Relaxed structures from a DFT study of these cases:
- a 2-atom Al cluster on TiN(111), with a full layer of O in the places of the next N
- a single Al adatom on TiN(111), with a full layer of O in the places of the next N
- a 3-atom Al cluster on TiN(111), with a full layer of O in the places of the next N
- a 4-atom Al cluster on TiN(111), with a full layer of O in the places of the next N
- a 5-atom Al cluster on TiN(111), with a full layer of O in the places of the next N
- a 6-atom Al cluster on TiN(111), with a full layer of O in the places of the next N

They can include metastable forms and reference structures, such as a clean host or a free molecule. Learned potentials proposed many of the starting structures, and made any amorphous part.

A slab (Al2N36O24Ti48), relaxed in PBEsol with the first 48 atoms held:
110
Lattice="10.3475 0 0 -5.1737 8.9612 0 0 0 27.7" pbc="T T F"
O 1.725 0 2
O 6.898 0 2
O -0.862 1.494 2
O 4.311 1.494 2
O 1.725 2.987 2
O 6.898 2.987 2
O -0.862 4.481 2
O 4.311 4.481 2
O -3.449 5.974 2
O 1.725 5.974 2
O -0.862 7.468 2
O 4.311 7.468 2
Ti 3.449 0 2.95
Ti 8.623 0 2.95
Ti 0.862 1.494 2.95
Ti 6.036 1.494 2.95
Ti -1.725 2.987 2.95
Ti 3.449 2.987 2.95
Ti 0.862 4.481 2.95
Ti 6.036 4.481 2.95
Ti -1.725 5.974 2.95
Ti 3.449 5.974 2.95
Ti -4.312 7.468 2.95
Ti 0.862 7.468 2.95
N 0 0 4.17
N 5.174 0 4.17
N 2.587 1.494 4.17
N 7.761 1.494 4.17
N 0 2.987 4.17
N 5.174 2.987 4.17
N -2.587 4.481 4.17
N 2.587 4.481 4.17
N 0 5.974 4.17
N 5.174 5.974 4.17
N -2.587 7.468 4.17
N 2.587 7.468 4.17
Ti 1.725 0 5.389
Ti 6.898 0 5.389
Ti -0.862 1.494 5.389
Ti 4.311 1.494 5.389
Ti 1.725 2.987 5.389
Ti 6.898 2.987 5.389
Ti -0.862 4.481 5.389
Ti 4.311 4.481 5.389
Ti -3.449 5.974 5.389
Ti 1.725 5.974 5.389
Ti -0.862 7.468 5.389
Ti 4.311 7.468 5.389
N 3.449 0 6.595
N 8.628 0 6.591
N 0.867 1.493 6.599
N 6.033 1.498 6.591
N -1.724 2.988 6.595
N 3.447 2.992 6.6
N 0.859 4.476 6.599
N 6.033 4.485 6.599
N -1.727 5.969 6.6
N 3.449 5.974 6.595
N -4.306 7.468 6.599
N 0.86 7.463 6.591
Ti 5.175 0 7.787
Ti 10.344 0 7.808
Ti 2.599 1.492 7.811
Ti 7.76 1.492 7.786
Ti -0.008 2.977 7.811
Ti 5.175 2.984 7.807
Ti 2.582 4.492 7.811
Ti 7.756 4.469 7.81
Ti 0.001 5.977 7.808
Ti 5.166 5.984 7.811
Ti -2.575 7.469 7.811
Ti 2.586 7.469 7.788
N 1.737 0 9.042
N 6.899 0 8.99
N -0.854 1.505 9.02
N 4.297 1.496 9.02
N 1.724 2.987 9.04
N 6.904 3.001 9.02
N -0.869 4.469 9.042
N 4.305 4.492 9.042
N -3.449 5.974 9.04
N 1.73 5.96 9.021
N -0.877 7.466 9.02
N 4.321 7.457 9.021
Ti 8.674 0.001 10.13
Ti 6.01 1.539 10.13
Ti 0.836 7.423 10.13
Ti 3.46 0 10.247
Ti 8.618 2.979 10.249
Ti 3.443 5.985 10.248
Ti 0.879 1.489 10.275
Ti 3.447 3.005 10.274
Ti 0.85 4.471 10.274
Ti 6.023 4.494 10.276
Ti -1.727 5.959 10.273
Ti -4.295 7.475 10.274
O 10.345 0 11.2
O 2.602 1.496 11.207
O -0.006 2.972 11.207
O 5.175 2.985 11.199
O 2.577 4.492 11.207
O 7.751 4.468 11.207
O 0.001 5.976 11.199
O 5.168 5.989 11.207
O -2.572 7.466 11.208
O 5.325 0 11.334
O 7.684 1.36 11.337
O 2.51 7.602 11.338
Al 6.896 0.001 12.372
Al 6.815 0.007 15.141

A slab (Al3N36O24Ti48), relaxed in r2SCAN+rVV10 with the first 48 atoms held:
111
Lattice="10.3475 0 0 -5.1737 8.9612 0 0 0 27.7" pbc="T T F"
O 1.725 0 2
O 6.898 0 2
O -0.862 1.494 2
O 4.311 1.494 2
O 1.725 2.987 2
O 6.898 2.987 2
O -0.862 4.481 2
O 4.311 4.481 2
O -3.449 5.974 2
O 1.725 5.974 2
O -0.862 7.468 2
O 4.311 7.468 2
Ti 3.449 0 2.95
Ti 8.623 0 2.95
Ti 0.862 1.494 2.95
Ti 6.036 1.494 2.95
Ti -1.725 2.987 2.95
Ti 3.449 2.987 2.95
Ti 0.862 4.481 2.95
Ti 6.036 4.481 2.95
Ti -1.725 5.974 2.95
Ti 3.449 5.974 2.95
Ti -4.312 7.468 2.95
Ti 0.862 7.468 2.95
N 0 0 4.17
N 5.174 0 4.17
N 2.587 1.494 4.17
N 7.761 1.494 4.17
N 0 2.987 4.17
N 5.174 2.987 4.17
N -2.587 4.481 4.17
N 2.587 4.481 4.17
N 0 5.974 4.17
N 5.174 5.974 4.17
N -2.587 7.468 4.17
N 2.587 7.468 4.17
Ti 1.725 0 5.389
Ti 6.898 0 5.389
Ti -0.862 1.494 5.389
Ti 4.311 1.494 5.389
Ti 1.725 2.987 5.389
Ti 6.898 2.987 5.389
Ti -0.862 4.481 5.389
Ti 4.311 4.481 5.389
Ti -3.449 5.974 5.389
Ti 1.725 5.974 5.389
Ti -0.862 7.468 5.389
Ti 4.311 7.468 5.389
N 8.622 0.004 6.614
N 0.856 1.504 6.605
N 6.036 1.495 6.617
N 3.446 2.989 6.614
N 8.619 2.99 6.619
N 0.861 4.485 6.619
N 6.036 4.474 6.614
N -1.72 5.965 6.62
N 3.447 5.974 6.617
N 0.867 7.464 6.613
N 6.036 7.458 6.608
N -1.718 8.956 6.608
Ti 0.015 0.001 7.817
Ti 2.576 1.48 7.818
Ti -0.003 2.991 7.838
Ti 5.168 2.989 7.835
Ti 5.17 5.949 7.841
Ti -2.59 7.471 7.823
Ti 2.586 7.473 7.836
Ti 0.021 8.95 7.841
Ti 7.753 1.488 7.859
Ti 2.594 4.482 7.859
Ti 7.744 4.48 7.869
Ti 0.006 5.987 7.869
N 1.71 0.023 9.011
N 4.311 1.498 9.034
N 4.306 7.469 9.034
N -0.86 1.508 9.065
N 1.709 2.991 9.065
N 6.893 3.003 9.091
N -0.861 4.476 9.096
N 4.323 4.484 9.074
N 6.909 5.939 9.064
N 1.712 5.986 9.09
N -0.838 7.439 9.064
N 1.714 8.952 9.073
Ti -4.271 7.461 10.094
Ti -1.741 8.921 10.093
Ti 8.59 0.042 10.218
Ti 6.074 1.505 10.241
Ti 3.427 3.035 10.219
Ti 3.418 5.947 10.241
Ti 0.855 1.505 10.251
Ti 0.847 4.495 10.35
Ti 6.027 4.487 10.311
Ti -1.71 5.946 10.302
Ti 0.86 7.477 10.312
Ti -1.729 3.007 10.353
O 2.655 1.452 11.345
O 7.763 1.492 11.263
O 0.007 2.972 11.265
O 2.586 4.476 11.263
O 7.744 4.483 11.288
O 0.004 5.989 11.288
O 5.174 8.88 11.345
O 5.081 0.086 11.381
O 5.143 6.097 11.38
O -2.628 7.537 11.404
O 4.996 2.721 11.517
O 2.903 7.488 11.517
Al 4.15 1.287 12.424
Al 4.569 7.505 12.423
Al -3.049 8.268 13.015

A slab (Al3N36O24Ti48, net moment 0.9 μB), relaxed in r2SCAN+rVV10 with the first 48 atoms held:
111
Lattice="10.3475 0 0 -5.1737 8.9612 0 0 0 27.7" pbc="T T F"
O 1.725 0 2
O 6.898 0 2
O -0.862 1.494 2
O 4.311 1.494 2
O 1.725 2.987 2
O 6.898 2.987 2
O -0.862 4.481 2
O 4.311 4.481 2
O -3.449 5.974 2
O 1.725 5.974 2
O -0.862 7.468 2
O 4.311 7.468 2
Ti 3.449 0 2.95
Ti 8.623 0 2.95
Ti 0.862 1.494 2.95
Ti 6.036 1.494 2.95
Ti -1.725 2.987 2.95
Ti 3.449 2.987 2.95
Ti 0.862 4.481 2.95
Ti 6.036 4.481 2.95
Ti -1.725 5.974 2.95
Ti 3.449 5.974 2.95
Ti -4.312 7.468 2.95
Ti 0.862 7.468 2.95
N 0 0 4.17
N 5.174 0 4.17
N 2.587 1.494 4.17
N 7.761 1.494 4.17
N 0 2.987 4.17
N 5.174 2.987 4.17
N -2.587 4.481 4.17
N 2.587 4.481 4.17
N 0 5.974 4.17
N 5.174 5.974 4.17
N -2.587 7.468 4.17
N 2.587 7.468 4.17
Ti 1.725 0 5.389
Ti 6.898 0 5.389
Ti -0.862 1.494 5.389
Ti 4.311 1.494 5.389
Ti 1.725 2.987 5.389
Ti 6.898 2.987 5.389
Ti -0.862 4.481 5.389
Ti 4.311 4.481 5.389
Ti -3.449 5.974 5.389
Ti 1.725 5.974 5.389
Ti -0.862 7.468 5.389
Ti 4.311 7.468 5.389
N 3.445 0.005 6.609
N 0.861 1.499 6.616
N 6.034 1.5 6.609
N 3.444 2.996 6.617
N 8.621 2.983 6.613
N 0.86 4.473 6.616
N 6.032 4.484 6.616
N -1.728 5.964 6.614
N 3.458 5.973 6.616
N -4.307 7.468 6.613
N 0.866 7.462 6.607
N 3.46 8.959 6.614
Ti 2.592 1.493 7.838
Ti 7.753 1.481 7.824
Ti 5.171 2.983 7.837
Ti 0.004 5.976 7.824
Ti -2.572 7.468 7.824
Ti 2.584 7.465 7.824
Ti 0.002 8.958 7.802
Ti -0.015 2.987 7.861
Ti 2.574 4.503 7.856
Ti 7.754 4.463 7.858
Ti 5.181 5.987 7.861
Ti -5.155 8.958 7.858
N 6.901 0.008 9.033
N 4.303 1.509 9.049
N -0.87 7.47 9.033
N 1.724 0.006 9.072
N -0.855 1.508 9.071
N 1.719 2.995 9.092
N 6.894 2.991 9.072
N -0.86 4.458 9.071
N 4.307 4.489 9.092
N 1.737 5.952 9.058
N 6.882 5.975 9.071
N 4.33 7.455 9.071
Ti 0.883 7.433 10.098
Ti 3.409 0.045 10.187
Ti 6.017 1.551 10.187
Ti -1.763 5.904 10.186
Ti 3.529 8.96 10.186
Ti 0.869 1.51 10.345
Ti 3.429 3.023 10.34
Ti 8.616 2.989 10.312
Ti 0.849 4.469 10.313
Ti 6.018 4.483 10.345
Ti 3.466 5.98 10.313
Ti -4.31 7.475 10.312
O 0.01 0.007 11.268
O 2.61 1.49 11.262
O -0.014 2.982 11.279
O 5.165 2.966 11.261
O 2.573 4.505 11.273
O 7.75 4.475 11.268
O 5.185 5.984 11.279
O 7.647 1.313 11.441
O -0.075 6.1 11.394
O -2.373 7.476 11.441
O 2.516 7.595 11.394
O 0.076 8.83 11.481
Al -0.859 7.378 12.444
Al 1.801 8.914 12.443
Al 0.408 8.255 14.547

A slab (Al3N36O24Ti48), relaxed in RPBE with the first 48 atoms held:
111
Lattice="10.3475 0 0 -5.1737 8.9612 0 0 0 27.7" pbc="T T F"
O 1.725 0 2
O 6.898 0 2
O -0.862 1.494 2
O 4.311 1.494 2
O 1.725 2.987 2
O 6.898 2.987 2
O -0.862 4.481 2
O 4.311 4.481 2
O -3.449 5.974 2
O 1.725 5.974 2
O -0.862 7.468 2
O 4.311 7.468 2
Ti 3.449 0 2.95
Ti 8.623 0 2.95
Ti 0.862 1.494 2.95
Ti 6.036 1.494 2.95
Ti -1.725 2.987 2.95
Ti 3.449 2.987 2.95
Ti 0.862 4.481 2.95
Ti 6.036 4.481 2.95
Ti -1.725 5.974 2.95
Ti 3.449 5.974 2.95
Ti -4.312 7.468 2.95
Ti 0.862 7.468 2.95
N 0 0 4.17
N 5.174 0 4.17
N 2.587 1.494 4.17
N 7.761 1.494 4.17
N 0 2.987 4.17
N 5.174 2.987 4.17
N -2.587 4.481 4.17
N 2.587 4.481 4.17
N 0 5.974 4.17
N 5.174 5.974 4.17
N -2.587 7.468 4.17
N 2.587 7.468 4.17
Ti 1.725 0 5.389
Ti 6.898 0 5.389
Ti -0.862 1.494 5.389
Ti 4.311 1.494 5.389
Ti 1.725 2.987 5.389
Ti 6.898 2.987 5.389
Ti -0.862 4.481 5.389
Ti 4.311 4.481 5.389
Ti -3.449 5.974 5.389
Ti 1.725 5.974 5.389
Ti -0.862 7.468 5.389
Ti 4.311 7.468 5.389
N 8.622 0.004 6.647
N 0.858 1.502 6.64
N 6.037 1.496 6.649
N 3.446 2.99 6.647
N 6.035 4.475 6.646
N 3.447 5.975 6.65
N 0.867 7.466 6.646
N 6.038 7.46 6.643
N -1.719 8.956 6.643
N 8.619 2.99 6.651
N 0.862 4.485 6.651
N -1.72 5.967 6.653
Ti 0.013 0 7.876
Ti 2.581 1.483 7.876
Ti 7.756 1.49 7.912
Ti -0.004 2.994 7.892
Ti 5.167 2.988 7.89
Ti 2.593 4.483 7.912
Ti 7.745 4.481 7.919
Ti 0.007 5.988 7.919
Ti 5.17 5.953 7.896
Ti -2.588 7.47 7.881
Ti 2.59 7.474 7.89
Ti 0.02 8.955 7.896
N 1.715 0.018 9.09
N -0.858 1.507 9.14
N 4.312 1.497 9.114
N 1.711 2.99 9.14
N 4.321 4.484 9.146
N 6.908 5.942 9.141
N -0.839 7.444 9.141
N 4.309 7.47 9.114
N 1.717 8.955 9.146
N 6.895 3.004 9.163
N -0.861 4.478 9.169
N 1.712 5.986 9.163
Ti -4.277 7.462 10.206
Ti -1.736 8.929 10.206
Ti 8.593 0.034 10.316
Ti 0.856 1.505 10.342
Ti 6.066 1.506 10.336
Ti 3.436 3.03 10.316
Ti 3.424 5.954 10.336
Ti -1.73 2.999 10.444
Ti 0.855 4.492 10.443
Ti 6.035 4.49 10.4
Ti -1.707 5.944 10.395
Ti 0.855 7.474 10.4
O 7.763 1.492 11.385
O 0.008 2.974 11.39
O 2.588 4.478 11.385
O 7.745 4.481 11.412
O 0.007 5.988 11.412
O 5.096 0.079 11.517
O 2.649 1.458 11.484
O 5.145 6.082 11.517
O -2.622 7.529 11.537
O 5.174 8.89 11.484
O 5.015 2.747 11.646
O 2.875 7.486 11.645
Al 4.165 1.302 12.593
Al 4.551 7.499 12.593
Al -3.048 8.268 13.184

A slab (Al3N36O24Ti48), relaxed in PBEsol with the first 48 atoms held:
111
Lattice="10.3475 0 0 -5.1737 8.9612 0 0 0 27.7" pbc="T T F"
O 1.725 0 2
O 6.898 0 2
O -0.862 1.494 2
O 4.311 1.494 2
O 1.725 2.987 2
O 6.898 2.987 2
O -0.862 4.481 2
O 4.311 4.481 2
O -3.449 5.974 2
O 1.725 5.974 2
O -0.862 7.468 2
O 4.311 7.468 2
Ti 3.449 0 2.95
Ti 8.623 0 2.95
Ti 0.862 1.494 2.95
Ti 6.036 1.494 2.95
Ti -1.725 2.987 2.95
Ti 3.449 2.987 2.95
Ti 0.862 4.481 2.95
Ti 6.036 4.481 2.95
Ti -1.725 5.974 2.95
Ti 3.449 5.974 2.95
Ti -4.312 7.468 2.95
Ti 0.862 7.468 2.95
N 0 0 4.17
N 5.174 0 4.17
N 2.587 1.494 4.17
N 7.761 1.494 4.17
N 0 2.987 4.17
N 5.174 2.987 4.17
N -2.587 4.481 4.17
N 2.587 4.481 4.17
N 0 5.974 4.17
N 5.174 5.974 4.17
N -2.587 7.468 4.17
N 2.587 7.468 4.17
Ti 1.725 0 5.389
Ti 6.898 0 5.389
Ti -0.862 1.494 5.389
Ti 4.311 1.494 5.389
Ti 1.725 2.987 5.389
Ti 6.898 2.987 5.389
Ti -0.862 4.481 5.389
Ti 4.311 4.481 5.389
Ti -3.449 5.974 5.389
Ti 1.725 5.974 5.389
Ti -0.862 7.468 5.389
Ti 4.311 7.468 5.389
N 8.621 0.004 6.602
N 0.857 1.503 6.593
N 6.036 1.497 6.605
N 3.448 2.991 6.602
N 8.619 2.989 6.606
N 0.863 4.485 6.606
N 6.036 4.474 6.602
N -1.719 5.965 6.607
N 3.447 5.976 6.605
N 0.869 7.465 6.602
N 6.038 7.459 6.598
N -1.717 8.956 6.598
Ti 0.012 0.004 7.798
Ti 2.579 1.487 7.798
Ti 7.756 1.492 7.835
Ti -0.001 2.99 7.818
Ti 5.169 2.99 7.825
Ti 2.592 4.485 7.835
Ti 7.745 4.477 7.841
Ti 0.012 5.987 7.841
Ti 5.171 5.952 7.82
Ti -2.584 7.464 7.808
Ti 2.588 7.474 7.826
Ti 0.023 8.954 7.82
N 1.713 0.022 8.978
N -0.859 1.506 9.034
N 4.312 1.497 9.006
N 1.713 2.992 9.034
N 4.322 4.484 9.044
N 6.91 5.938 9.031
N -0.835 7.44 9.031
N 4.309 7.47 9.006
N 1.718 8.955 9.045
N 6.894 3.003 9.061
N -0.861 4.479 9.059
N 1.715 5.987 9.061
Ti -4.276 7.462 10.057
Ti -1.736 8.928 10.057
Ti 8.594 0.04 10.185
Ti 0.853 1.511 10.204
Ti 6.073 1.499 10.205
Ti 3.431 3.033 10.185
Ti 3.428 5.945 10.205
Ti -1.73 3 10.302
Ti 0.856 4.493 10.301
Ti 6.044 4.498 10.261
Ti -1.705 5.943 10.259
Ti 0.845 7.47 10.261
O 7.765 1.492 11.226
O 0.007 2.976 11.219
O 2.588 4.477 11.226
O 7.75 4.487 11.247
O 0.002 5.987 11.246
O 5.087 0.075 11.344
O 2.64 1.445 11.313
O 5.153 6.087 11.344
O -2.624 7.534 11.348
O 5.191 8.892 11.313
O 4.998 2.72 11.479
O 2.908 7.487 11.48
Al 4.152 1.283 12.395
Al 4.576 7.501 12.395
Al -3.083 8.327 12.93

A slab (Al3N36O24Ti48, net moment 0.5 μB), relaxed in RPBE with the first 48 atoms held:
111
Lattice="10.3475 0 0 -5.1737 8.9612 0 0 0 27.7" pbc="T T F"
O 1.725 0 2
O 6.898 0 2
O -0.862 1.494 2
O 4.311 1.494 2
O 1.725 2.987 2
O 6.898 2.987 2
O -0.862 4.481 2
O 4.311 4.481 2
O -3.449 5.974 2
O 1.725 5.974 2
O -0.862 7.468 2
O 4.311 7.468 2
Ti 3.449 0 2.95
Ti 8.623 0 2.95
Ti 0.862 1.494 2.95
Ti 6.036 1.494 2.95
Ti -1.725 2.987 2.95
Ti 3.449 2.987 2.95
Ti 0.862 4.481 2.95
Ti 6.036 4.481 2.95
Ti -1.725 5.974 2.95
Ti 3.449 5.974 2.95
Ti -4.312 7.468 2.95
Ti 0.862 7.468 2.95
N 0 0 4.17
N 5.174 0 4.17
N 2.587 1.494 4.17
N 7.761 1.494 4.17
N 0 2.987 4.17
N 5.174 2.987 4.17
N -2.587 4.481 4.17
N 2.587 4.481 4.17
N 0 5.974 4.17
N 5.174 5.974 4.17
N -2.587 7.468 4.17
N 2.587 7.468 4.17
Ti 1.725 0 5.389
Ti 6.898 0 5.389
Ti -0.862 1.494 5.389
Ti 4.311 1.494 5.389
Ti 1.725 2.987 5.389
Ti 6.898 2.987 5.389
Ti -0.862 4.481 5.389
Ti 4.311 4.481 5.389
Ti -3.449 5.974 5.389
Ti 1.725 5.974 5.389
Ti -0.862 7.468 5.389
Ti 4.311 7.468 5.389
N 3.446 0.004 6.641
N 0.862 1.498 6.648
N 6.034 1.499 6.641
N 3.445 2.994 6.649
N 8.621 2.984 6.645
N 0.859 4.474 6.647
N 6.033 4.483 6.648
N -1.728 5.965 6.645
N 3.456 5.974 6.647
N -4.307 7.468 6.645
N 0.866 7.462 6.64
N 3.458 8.96 6.645
Ti 2.591 1.495 7.891
Ti 7.754 1.481 7.878
Ti -0.013 2.986 7.91
Ti 5.171 2.984 7.891
Ti 2.575 4.501 7.902
Ti 7.755 4.466 7.907
Ti 0 5.975 7.88
Ti 5.181 5.985 7.91
Ti -2.573 7.467 7.878
Ti 2.587 7.468 7.88
Ti -5.158 8.958 7.907
Ti 0.002 8.957 7.861
N 1.727 0.005 9.146
N 6.901 0.006 9.106
N -0.854 1.506 9.143
N 4.303 1.508 9.122
N 6.893 2.988 9.146
N -0.862 4.459 9.144
N 1.734 5.958 9.133
N 6.884 5.973 9.143
N -0.869 7.469 9.106
N 4.33 7.457 9.144
N 1.719 2.996 9.164
N 4.307 4.49 9.164
Ti 0.876 7.444 10.212
Ti 3.423 0.032 10.289
Ti 8.683 0 10.286
Ti 6.022 1.532 10.289
Ti -1.754 5.923 10.286
Ti 0.867 1.503 10.437
Ti -1.726 2.997 10.398
Ti 3.434 3.013 10.432
Ti 0.852 4.469 10.402
Ti 6.026 4.481 10.437
Ti 3.465 5.977 10.402
Ti 6.029 7.474 10.398
O 0.011 0.004 11.387
O 2.607 1.49 11.381
O -0.012 2.982 11.4
O 5.167 2.968 11.382
O 2.574 4.503 11.393
O 7.752 4.473 11.387
O 5.184 5.983 11.4
O -0.068 6.086 11.519
O 2.524 7.582 11.519
O 7.655 1.322 11.567
O -2.385 7.473 11.567
O 0.066 8.846 11.597
Al -0.861 7.366 12.642
Al 1.812 8.909 12.642
Al 0.419 8.236 14.868

A slab (Al3N36O24Ti48, net moment 0.6 μB), relaxed in PBEsol with the first 48 atoms held:
111
Lattice="10.3475 0 0 -5.1737 8.9612 0 0 0 27.7" pbc="T T F"
O 1.725 0 2
O 6.898 0 2
O -0.862 1.494 2
O 4.311 1.494 2
O 1.725 2.987 2
O 6.898 2.987 2
O -0.862 4.481 2
O 4.311 4.481 2
O -3.449 5.974 2
O 1.725 5.974 2
O -0.862 7.468 2
O 4.311 7.468 2
Ti 3.449 0 2.95
Ti 8.623 0 2.95
Ti 0.862 1.494 2.95
Ti 6.036 1.494 2.95
Ti -1.725 2.987 2.95
Ti 3.449 2.987 2.95
Ti 0.862 4.481 2.95
Ti 6.036 4.481 2.95
Ti -1.725 5.974 2.95
Ti 3.449 5.974 2.95
Ti -4.312 7.468 2.95
Ti 0.862 7.468 2.95
N 0 0 4.17
N 5.174 0 4.17
N 2.587 1.494 4.17
N 7.761 1.494 4.17
N 0 2.987 4.17
N 5.174 2.987 4.17
N -2.587 4.481 4.17
N 2.587 4.481 4.17
N 0 5.974 4.17
N 5.174 5.974 4.17
N -2.587 7.468 4.17
N 2.587 7.468 4.17
Ti 1.725 0 5.389
Ti 6.898 0 5.389
Ti -0.862 1.494 5.389
Ti 4.311 1.494 5.389
Ti 1.725 2.987 5.389
Ti 6.898 2.987 5.389
Ti -0.862 4.481 5.389
Ti 4.311 4.481 5.389
Ti -3.449 5.974 5.389
Ti 1.725 5.974 5.389
Ti -0.862 7.468 5.389
Ti 4.311 7.468 5.389
N 3.445 0.004 6.595
N 0.862 1.498 6.602
N 6.035 1.499 6.595
N 3.445 2.994 6.602
N 8.621 2.984 6.599
N 0.86 4.473 6.601
N 6.033 4.484 6.602
N -1.728 5.966 6.6
N 3.457 5.973 6.601
N -4.308 7.468 6.599
N 0.866 7.462 6.595
N 3.458 8.96 6.6
Ti 2.591 1.494 7.814
Ti 7.754 1.483 7.805
Ti -0.013 2.987 7.833
Ti 5.172 2.984 7.813
Ti 2.576 4.5 7.826
Ti 7.755 4.465 7.829
Ti 0.001 5.973 7.802
Ti 5.181 5.985 7.833
Ti -2.574 7.468 7.805
Ti 2.587 7.466 7.802
Ti -5.157 8.959 7.829
Ti 0.001 8.96 7.783
N 1.725 0.004 9.039
N 6.901 0.008 8.999
N -0.855 1.507 9.036
N 4.303 1.508 9.015
N 6.894 2.989 9.039
N -0.861 4.459 9.036
N 1.736 5.954 9.023
N 6.883 5.974 9.035
N -0.87 7.47 9
N 4.33 7.456 9.036
N 1.719 2.996 9.054
N 4.307 4.49 9.054
Ti 0.878 7.44 10.065
Ti 3.418 0.04 10.156
Ti 6.017 1.541 10.156
Ti -1.758 5.914 10.152
Ti 3.518 8.96 10.153
Ti 0.866 1.504 10.291
Ti -1.724 2.999 10.259
Ti 3.434 3.013 10.287
Ti 0.855 4.467 10.265
Ti 6.025 4.482 10.291
Ti 3.465 5.974 10.264
Ti 6.026 7.473 10.259
O 0.006 0.003 11.221
O 2.605 1.491 11.213
O -0.011 2.984 11.229
O 5.167 2.97 11.213
O 2.575 4.501 11.223
O 7.755 4.477 11.221
O 5.182 5.982 11.229
O -0.065 6.091 11.342
O 2.519 7.583 11.341
O 7.65 1.312 11.393
O -2.374 7.473 11.393
O 0.07 8.84 11.427
Al -0.849 7.371 12.434
Al 1.802 8.902 12.434
Al 0.499 8.096 14.618

A slab (Al4N36O24Ti48), relaxed in r2SCAN+rVV10 with the first 48 atoms held:
112
Lattice="10.3475 0 0 -5.1737 8.9612 0 0 0 27.7" pbc="T T F"
O 1.725 0 2
O 6.898 0 2
O -0.862 1.494 2
O 4.311 1.494 2
O 1.725 2.987 2
O 6.898 2.987 2
O -0.862 4.481 2
O 4.311 4.481 2
O -3.449 5.974 2
O 1.725 5.974 2
O -0.862 7.468 2
O 4.311 7.468 2
Ti 3.449 0 2.95
Ti 8.623 0 2.95
Ti 0.862 1.494 2.95
Ti 6.036 1.494 2.95
Ti -1.725 2.987 2.95
Ti 3.449 2.987 2.95
Ti 0.862 4.481 2.95
Ti 6.036 4.481 2.95
Ti -1.725 5.974 2.95
Ti 3.449 5.974 2.95
Ti -4.312 7.468 2.95
Ti 0.862 7.468 2.95
N 0 0 4.17
N 5.174 0 4.17
N 2.587 1.494 4.17
N 7.761 1.494 4.17
N 0 2.987 4.17
N 5.174 2.987 4.17
N -2.587 4.481 4.17
N 2.587 4.481 4.17
N 0 5.974 4.17
N 5.174 5.974 4.17
N -2.587 7.468 4.17
N 2.587 7.468 4.17
Ti 1.725 0 5.389
Ti 6.898 0 5.389
Ti -0.862 1.494 5.389
Ti 4.311 1.494 5.389
Ti 1.725 2.987 5.389
Ti 6.898 2.987 5.389
Ti -0.862 4.481 5.389
Ti 4.311 4.481 5.389
Ti -3.449 5.974 5.389
Ti 1.725 5.974 5.389
Ti -0.862 7.468 5.389
Ti 4.311 7.468 5.389
N 3.438 0.006 6.612
N 8.632 0.002 6.611
N 0.862 1.496 6.62
N 6.036 1.506 6.612
N -1.718 2.99 6.623
N 3.446 2.992 6.62
N 0.865 4.476 6.625
N 6.034 4.482 6.62
N -1.731 5.967 6.611
N 3.452 5.969 6.624
N 0.865 7.463 6.606
N 6.03 7.463 6.624
Ti 7.764 1.485 7.832
Ti -0.012 5.972 7.83
Ti -2.582 7.46 7.833
Ti 2.595 7.477 7.83
Ti 0.003 8.956 7.816
Ti 0 0.007 7.859
Ti 2.581 1.518 7.858
Ti 0.01 2.979 7.88
Ti 5.155 3.004 7.858
Ti 2.593 4.469 7.867
Ti 7.754 4.483 7.859
Ti 5.176 5.961 7.879
N 6.941 0.004 9.015
N 4.287 1.536 9.034
N 1.729 5.966 9.044
N -0.887 7.432 9.015
N 1.707 0.001 9.06
N 9.477 1.486 9.098
N 1.744 2.975 9.11
N 6.906 3.003 9.06
N -0.865 4.492 9.084
N 4.312 4.458 9.11
N -3.438 5.977 9.098
N 4.303 7.476 9.084
Ti 6.027 1.468 10.085
Ti 0.835 7.514 10.078
Ti -1.698 8.956 10.086
Ti 8.648 0.006 10.314
Ti 0.832 1.497 10.307
Ti -1.7 3.014 10.284
Ti 3.447 2.99 10.331
Ti 0.856 4.436 10.253
Ti 6.048 4.51 10.308
Ti -1.742 5.956 10.313
Ti 3.49 5.958 10.253
Ti 6.001 7.46 10.283
O -0.003 2.99 11.284
O 7.76 4.468 11.31
O 5.173 5.978 11.284
O -5.163 8.956 11.31
O 7.639 1.554 11.42
O 0.09 6.023 11.352
O 2.5 7.414 11.352
O -2.578 7.604 11.42
O 0.018 8.931 11.35
O 2.599 1.322 11.46
O 5.317 2.891 11.46
O 2.414 4.781 11.572
Al 1.568 6.246 12.419
Al 6.406 2.047 12.675
Al -2.39 8.918 12.675
Al 0.224 8.572 13.185
